Relaxed crystal structures

LiTaWO6 (R3), relaxed in r2SCAN:
{"group": "R3", "cell": {"a": 5.135, "c": 13.671}, "sites": [["W", "3a", 0, 0, 0], ["Ta", "3a", 0, 0, 0.5041], ["Li", "3a", 0, 0, 0.284], ["O", "9b", 0.0783, 0.3366, 0.0673], ["O", "9b", 0.6587, 0.9512, 0.5727]]}

LiPa2TaO8 (P2), relaxed in r2SCAN:
{"group": "P2", "cell": {"a": 5.307, "b": 5.37, "c": 5.123, "beta": 96.84}, "sites": [["Li", "1a", 0, 0, 0], ["Ta", "1c", 0.5, 0.3938, 0], ["Pa", "1d", 0.5, 0.9556, 0.5], ["Pa", "1b", 0, 0.4881, 0.5], ["O", "2e", 0.2545, 0.1791, 0.7612], ["O", "2e", 0.8283, 0.7803, 0.7072], ["O", "2e", 0.2732, 0.2824, 0.2546], ["O", "2e", 0.6594, 0.6537, 0.2337]]}

LiAsTeO6 (P42nm), relaxed in r2SCAN:
{"group": "P4_2nm", "cell": {"a": 4.51, "c": 8.662}, "sites": [["Li", "2a", 0, 0, 0], ["As", "2a", 0, 0, 0.3284], ["Te", "2a", 0, 0, 0.6681], ["O", "4c", 0.313, 0.313, 0.9912], ["O", "4c", 0.2916, 0.2916, 0.3269], ["O", "4c", 0.305, 0.305, 0.675]]}

LiTaTeO6 (P42nm), relaxed in r2SCAN:
{"group": "P4_2nm", "cell": {"a": 4.717, "c": 9.023}, "sites": [["Li", "2a", 0, 0, 0], ["Ta", "2a", 0, 0, 0.3284], ["Te", "2a", 0, 0, 0.6712], ["O", "4c", 0.3158, 0.3158, 0.0073], ["O", "4c", 0.2999, 0.2999, 0.3223], ["O", "4c", 0.2888, 0.2888, 0.6819]]}

LiWAsO6 (P42nm), relaxed in r2SCAN:
{"group": "P4_2nm", "cell": {"a": 4.572, "c": 8.608}, "sites": [["Li", "2a", 0, 0, 0], ["As", "2a", 0, 0, 0.3253], ["W", "2a", 0, 0, 0.6695], ["O", "4c", 0.3189, 0.3189, 0.9878], ["O", "4c", 0.2842, 0.2842, 0.3122], ["O", "4c", 0.3, 0.3, 0.6777]]}

LiAgRe2O8 (I-4), relaxed in r2SCAN:
{"group": "I-4", "cell": {"a": 5.313, "c": 11.287}, "sites": [["Re", "2a", 0, 0, 0], ["Re", "2c", 0, 0.5, 0.25], ["Ag", "2b", 0, 0, 0.5], ["Li", "2d", 0, 0.5, 0.75], ["O", "8g", 0.2355, 0.1293, 0.0877], ["O", "8g", 0.8601, 0.7317, 0.336]]}

LiPa3O8 (I4/mmm), relaxed in B3LYP:
{"group": "I4/mmm", "cell": {"a": 5.36, "c": 10.7}, "sites": [["Li", "2a", 0, 0, 0], ["Pa", "2b", 0, 0, 0.5], ["Pa", "4d", 0, 0.5, 0.25], ["O", "16m", 0.2589, 0.2589, 0.1292]]}
